Relaxed point defects in Zn2Ti3O8 (P4332)

Each is one defect in a periodic cell, named by the atoms that it adds and removes. Nearby atoms may have rearranged, and its site needn't be the most stable one. Unless it was free, the lattice is the bulk crystal's, which may come from another functional.

Li in place of one Zn atom (LiO128Ti48Zn31, charge -1), relaxed in r2SCAN:
208
Lattice="8.3751 -8.3751 -8.3751 8.3751 8.3751 -8.3751 8.3751 -8.3751 8.3751" pbc="T T T"
O 15.563 0.93 -15.562
O 15.59 -0.91 -13.469
Zn 12.623 0.061 -12.62
Zn 16.805 -4.243 -12.503
O 19.771 -3.277 -11.661
O 15.835 0.907 -11.655
Ti 15.704 -1.143 -11.624
O 13.467 3.024 -11.65
Ti 11.609 -5.234 -11.408
Ti 19.996 -5.232 -11.413
O 15.819 -2.997 -11.379
O 13.742 -0.929 -11.372
Ti 11.618 3.141 -11.41
Zn 10.413 -2.149 -10.411
Zn 18.786 -2.146 -10.417
Zn 10.412 6.228 -10.409
O 17.678 -7.186 -9.555
O 11.385 -5.117 -9.56
O 19.754 -5.116 -9.563
O 15.56 -1.189 -9.562
O 11.381 3.259 -9.561
O 15.839 -5.092 -9.541
Ti 13.499 -1.046 -9.523
Ti 15.597 -3.241 -9.424
O 13.725 -7.467 -9.277
O 22.103 -7.462 -9.276
Ti 9.433 -5.34 -9.277
Ti 17.795 -5.337 -9.317
O 17.658 -3.281 -9.282
O 13.75 -3.007 -9.304
O 11.656 -1.168 -9.284
O 13.723 0.914 -9.281
Ti 9.422 3.035 -9.316
O 9.283 5.094 -9.279
Zn 16.694 -0.053 -8.438
Zn 12.504 -4.133 -8.312
O 21.844 -9.28 -7.466
O 9.524 -5.084 -7.471
O 17.914 -5.098 -7.469
O 7.473 -3.025 -7.467
O 15.846 -3.02 -7.464
O 13.47 -0.904 -7.47
O 9.54 3.273 -7.469
O 7.473 5.353 -7.462
Ti 13.569 -7.217 -7.424
Ti 21.991 -7.224 -7.422
O 9.564 -1.186 -7.447
Ti 13.604 1.146 -7.432
Ti 11.411 -9.277 -7.316
Ti 19.785 -9.316 -7.328
Ti 11.401 -0.953 -7.314
O 11.666 -7.471 -7.227
O 20.024 -7.47 -7.21
O 15.564 -7.448 -7.186
O 13.507 -5.364 -7.195
O 21.867 -5.373 -7.193
Ti 9.326 -3.181 -7.217
Ti 17.692 -3.139 -7.225
O 11.372 -3.004 -7.187
O 7.194 0.928 -7.185
O 11.652 0.902 -7.206
O 15.567 0.927 -7.186
O 13.491 2.998 -7.19
Ti 9.328 5.241 -7.223
O 11.373 5.371 -7.182
Zn 14.601 -10.411 -6.337
Zn 22.979 -10.409 -6.337
Zn 14.601 -2.031 -6.34
Li 10.533 -6.213 -6.216
Zn 18.9 -6.226 -6.222
Zn 10.527 2.15 -6.225
O 11.633 -9.56 -5.365
O 20.009 -9.562 -5.369
O 13.745 -7.187 -5.379
O 22.121 -7.183 -5.376
O 13.486 -3.272 -5.353
O 17.931 -3.259 -5.377
O 9.555 -3.244 -5.363
O 11.64 -1.197 -5.371
O 5.376 1.188 -5.375
O 13.75 1.187 -5.373
O 9.556 5.116 -5.373
Ti 7.473 -7.318 -5.338
Ti 15.797 -7.314 -5.349
Ti 7.432 1.045 -5.336
Ti 5.342 -5.141 -5.233
Ti 13.687 -5.122 -5.239
Ti 5.337 3.246 -5.232
Ti 11.516 -11.409 -5.14
Ti 19.891 -11.41 -5.132
O 15.583 -9.285 -5.093
O 9.279 -7.227 -5.083
O 17.652 -7.207 -5.098
O 7.19 -5.366 -5.116
O 15.553 -5.371 -5.11
O 11.681 -5.068 -5.068
O 20.03 -5.092 -5.091
Ti 11.51 -3.063 -5.121
O 7.208 -0.911 -5.091
O 15.591 -0.911 -5.09
O 9.281 1.164 -5.097
O 7.186 3.004 -5.116
O 11.658 3.28 -5.091
Zn 12.617 -8.312 -4.246
Zn 12.616 0.049 -4.246
Zn 4.246 0.054 -4.242
Zn 16.811 -12.621 -4.126
Zn 8.438 -4.247 -4.132
Zn 16.799 -4.247 -4.134
O 19.774 -11.651 -3.283
Ti 15.703 -9.524 -3.25
O 15.846 -7.471 -3.28
O 19.748 -7.191 -3.259
O 13.478 -5.353 -3.263
O 11.397 -3.264 -3.272
O 19.773 -3.274 -3.28
O 7.467 0.908 -3.28
O 11.373 1.181 -3.258
O 5.088 3.021 -3.277
O 13.469 3.023 -3.273
Ti 9.532 -7.425 -3.181
O 11.386 -7.195 -3.242
Ti 7.325 -1.153 -3.24
Ti 15.709 -1.149 -3.24
Ti 17.896 -7.433 -3.146
Ti 11.628 -5.24 -3.062
Ti 9.525 0.941 -3.138
O 15.821 -11.373 -3.008
O 9.283 -9.278 -3.024
O 13.743 -9.304 -3
O 17.664 -9.282 -3.027
O 9.563 -5.379 -3.003
O 17.937 -5.374 -2.999
O 7.446 -3 -3.006
O 15.824 -2.997 -3.001
O 5.371 -0.931 -2.996
O 9.285 -0.904 -3.019
O 13.749 -0.926 -2.997
O 9.563 2.999 -2.999
Zn 6.338 -6.337 -2.148
Zn 14.72 -6.34 -2.149
Zn 6.332 2.036 -2.145
Zn 10.41 -2.149 -2.03
O 15.84 -13.469 -1.159
O 15.561 -9.562 -1.19
Ti 13.509 -9.425 -1.153
O 9.302 -7.186 -1.185
O 17.677 -7.187 -1.183
O 7.465 -5.094 -1.166
O 11.379 -5.11 -1.196
O 15.839 -5.09 -1.159
O 7.187 -1.19 -1.189
O 15.567 -1.183 -1.182
Ti 5.125 -1.045 -1.142
Ti 13.51 -1.041 -1.148
Ti 15.607 -11.624 -1.045
Ti 9.435 -5.349 -0.952
Ti 7.226 -3.25 -1.046
Ti 15.601 -3.241 -1.041
O 17.657 -11.656 -0.913
O 13.753 -11.379 -0.93
O 11.658 -9.542 -0.91
O 13.73 -7.465 -0.904
O 9.279 -3.28 -0.903
O 5.377 -3.008 -0.928
O 13.753 -3.001 -0.926
O 3.28 -1.16 -0.91
O 11.66 -1.159 -0.911
Zn 16.697 -8.439 -0.055
Zn 8.311 -0.056 -0.052
Zn 12.503 -4.134 0.05
Zn 16.704 -0.046 -0.046
Zn 12.507 -12.504 0.055
Zn 4.129 -4.127 0.061
O 9.564 -9.556 0.928
O 13.47 -9.283 0.908
Ti 13.611 -7.226 0.942
O 9.543 -5.098 0.903
O 7.468 -3.027 0.914
O 1.187 -1.187 0.931
O 9.563 -1.183 0.928
O 5.094 -0.914 0.908
Ti 11.414 -9.318 1.045
Ti 9.317 -3.146 1.147
O 11.374 -11.374 1.188
O 11.652 -7.469 1.165
O 13.492 -5.377 1.182
O 11.376 -2.999 1.187
Zn 14.605 -10.418 2.037
Zn 10.525 -6.223 2.15
O 13.473 -11.662 3.022
O 11.633 -9.564 3.005
Ti 7.434 -7.329 3.036
O 5.099 -3.283 3.025
O 9.56 -3.259 2.999
O 13.476 -3.281 3.023
Ti 5.34 -5.132 3.141
Ti 11.518 -11.413 3.247
O 9.28 -7.21 3.274
O 7.188 -5.369 3.259
O 11.658 -5.092 3.281
O 7.47 -7.467 5.094
O 11.377 -7.194 5.117
Ti 9.526 -7.422 5.241
O 9.288 -9.277 5.353
O 9.567 -5.377 5.371
Zn 6.341 -6.337 6.229
O 9.306 -7.188 7.189

Li in place of one Zn atom (LiO128Ti48Zn31, charge +1), relaxed in r2SCAN:
208
Lattice="8.3751 -8.3751 -8.3751 8.3751 8.3751 -8.3751 8.3751 -8.3751 8.3751" pbc="T T T"
O 15.563 0.92 -15.539
Ti 15.501 0.998 -13.713
O 15.613 -0.924 -13.456
O 19.779 -3.291 -11.676
O 13.476 3.021 -11.666
Ti 15.693 -1.254 -11.594
Ti 11.614 -5.238 -11.402
Ti 20.004 -5.242 -11.42
O 15.801 -3.058 -11.381
O 13.776 -0.935 -11.374
Ti 11.613 3.136 -11.4
O 17.637 -0.955 -11.304
Zn 18.826 -2.212 -10.389
O 11.382 -5.121 -9.557
O 19.765 -5.122 -9.564
O 15.573 -1.208 -9.565
O 11.383 3.249 -9.563
O 15.842 -5.116 -9.522
Ti 13.507 -1.055 -9.501
Ti 15.595 -3.284 -9.379
Ti 17.812 -5.363 -9.317
Ti 9.431 -5.346 -9.273
O 17.653 -3.303 -9.272
O 13.753 -3.012 -9.295
O 11.662 -1.161 -9.306
O 13.752 0.905 -9.292
Ti 9.413 3.035 -9.316
Zn 16.676 -0.097 -8.374
Zn 12.501 -4.137 -8.316
O 21.856 -9.261 -7.479
Ti 13.579 -7.218 -7.453
Ti 21.939 -7.225 -7.524
O 9.525 -5.092 -7.46
O 17.927 -5.111 -7.466
O 15.849 -3.037 -7.452
O 9.558 -1.186 -7.46
O 13.474 -0.903 -7.485
O 9.526 3.273 -7.476
O 17.945 -1.209 -7.433
Ti 13.613 1.16 -7.434
Ti 11.415 -9.284 -7.345
Ti 19.787 -9.33 -7.329
O 11.679 -7.478 -7.273
Ti 11.384 -0.923 -7.343
O 20.031 -7.461 -7.23
O 15.574 -7.438 -7.193
O 13.494 -5.362 -7.187
O 21.882 -5.384 -7.165
Ti 9.308 -3.187 -7.218
Ti 17.706 -3.162 -7.224
O 11.373 -2.991 -7.191
O 11.655 0.92 -7.244
O 15.568 0.937 -7.186
O 13.506 3.004 -7.208
Ti 9.324 5.243 -7.231
O 11.358 5.356 -7.206
Li 10.671 -6.157 -6.289
Zn 14.601 -2.029 -6.337
Zn 18.907 -6.23 -6.214
Zn 10.526 2.149 -6.242
O 11.646 -9.597 -5.408
O 20.005 -9.569 -5.378
Ti 15.799 -7.313 -5.358
O 13.746 -7.184 -5.405
O 17.937 -3.27 -5.367
O 9.551 -3.238 -5.367
O 11.639 -1.157 -5.399
O 13.753 1.191 -5.389
O 9.55 5.114 -5.381
O 22.069 -7.246 -5.346
O 13.489 -3.263 -5.347
Ti 7.434 1.045 -5.348
Ti 11.512 -11.436 -5.161
Ti 13.674 -5.13 -5.237
Ti 5.325 -5.047 -5.233
Ti 11.525 -3.015 -5.189
Ti 5.34 3.242 -5.229
Ti 19.897 -11.427 -5.122
O 15.566 -9.278 -5.093
O 17.652 -7.201 -5.099
O 7.2 -5.453 -5.11
O 15.533 -5.369 -5.086
O 20.066 -5.089 -5.107
O 11.665 -4.997 -5.091
O 7.223 -0.909 -5.103
O 15.597 -0.909 -5.1
O 9.284 1.171 -5.109
O 7.186 3.002 -5.128
O 11.663 3.268 -5.105
O 10.107 -7.254 -4.715
Zn 12.697 -8.406 -4.341
Zn 12.625 0.063 -4.253
Zn 20.913 -8.389 -4.166
Zn 4.251 0.059 -4.241
Zn 16.813 -12.624 -4.121
Zn 8.44 -4.272 -4.144
Zn 16.792 -4.25 -4.127
Zn 8.448 4.099 -4.148
O 11.192 -7.217 -3.686
O 19.783 -11.646 -3.277
O 15.842 -7.469 -3.28
O 7.522 -7.447 -3.32
O 13.38 -5.443 -3.271
O 19.776 -3.283 -3.28
O 11.398 -3.213 -3.278
Ti 7.329 -1.162 -3.257
Ti 15.715 -1.15 -3.255
O 7.473 0.903 -3.294
O 11.378 1.18 -3.263
O 5.093 3.021 -3.279
O 13.474 3.028 -3.288
Ti 15.708 -9.526 -3.25
O 19.737 -7.187 -3.246
Ti 9.528 0.943 -3.156
Ti 17.873 -7.429 -3.141
Ti 11.551 -5.082 -3.11
O 15.816 -11.374 -3.009
O 13.732 -9.293 -2.998
O 17.661 -9.282 -3.03
O 9.558 -5.379 -2.952
O 17.946 -5.369 -3.004
O 7.457 -3.015 -3.016
O 15.814 -2.998 -3.006
O 5.38 -0.941 -3.011
O 9.286 -0.903 -3.043
O 13.743 -0.935 -3.011
O 9.568 2.995 -2.993
Ti 9.367 -7.493 -2.914
Zn 14.691 -6.339 -2.158
Zn 6.343 2.031 -2.162
Zn 6.322 -6.298 -2.126
Zn 18.777 -10.533 -2.034
Zn 18.785 -2.151 -2.039
Zn 10.398 -2.101 -2.025
O 15.835 -13.474 -1.154
O 15.553 -9.564 -1.194
O 17.67 -7.186 -1.187
O 7.493 -5.097 -1.158
O 11.392 -5.125 -1.213
O 15.829 -5.097 -1.18
O 7.2 -1.203 -1.2
O 15.553 -1.184 -1.191
Ti 13.51 -1.08 -1.177
Ti 5.133 -1.048 -1.157
O 9.314 1.173 -1.189
Ti 15.604 -11.63 -1.051
Ti 13.511 -9.427 -1.148
O 9.35 -7.188 -1.061
Ti 15.605 -3.25 -1.052
Ti 7.22 -3.245 -1.056
O 17.653 -11.662 -0.91
O 13.749 -11.383 -0.929
O 11.652 -9.528 -0.916
O 13.705 -7.467 -0.91
Ti 9.466 -5.271 -0.906
O 9.302 -3.277 -0.898
O 17.649 -3.284 -0.915
O 5.382 -3.021 -0.947
O 13.743 -3.009 -0.943
O 3.289 -1.171 -0.929
O 11.662 -1.156 -0.905
O 5.363 0.901 -0.925
O 13.715 0.927 -0.947
Zn 16.688 -8.437 -0.062
Zn 8.306 -0.055 -0.061
Zn 16.696 -0.061 -0.06
Zn 12.517 -12.514 0.06
Zn 4.129 -4.126 0.054
Zn 12.504 -4.141 0.05
O 15.837 -11.412 0.91
O 13.462 -9.282 0.903
Ti 13.608 -7.217 0.939
O 9.558 -5.071 0.936
O 7.473 -3.023 0.905
O 15.842 -3.023 0.898
O 1.183 -1.179 0.934
O 9.566 -1.17 0.934
O 5.106 -0.916 0.889
Ti 11.416 -9.314 1.045
O 11.385 -11.384 1.196
O 11.648 -7.472 1.166
O 15.559 -7.448 1.178
O 13.488 -5.373 1.183
Ti 9.31 -3.118 1.178
O 11.381 -2.991 1.184
Zn 14.622 -10.385 2.016
Zn 6.226 -2.038 2.028
Zn 14.601 -2.049 2.022
Zn 10.531 -6.229 2.161
O 13.498 -11.621 3.043
O 11.628 -9.561 3.01
Ti 7.441 -7.323 3.038
O 13.751 -7.187 2.996
O 5.101 -3.288 3.008
O 13.48 -3.278 3.026
O 9.559 -3.239 3.015
Ti 5.347 -5.129 3.129
Ti 11.489 -11.395 3.254
O 9.286 -7.216 3.275
O 7.195 -5.369 3.257
O 11.658 -5.086 3.282
O 7.471 -7.472 5.086
O 11.38 -7.194 5.118
Ti 9.531 -7.425 5.242
O 9.285 -9.282 5.35
O 9.57 -5.381 5.374
Zn 6.36 -6.319 6.196
O 9.296 -7.193 7.189
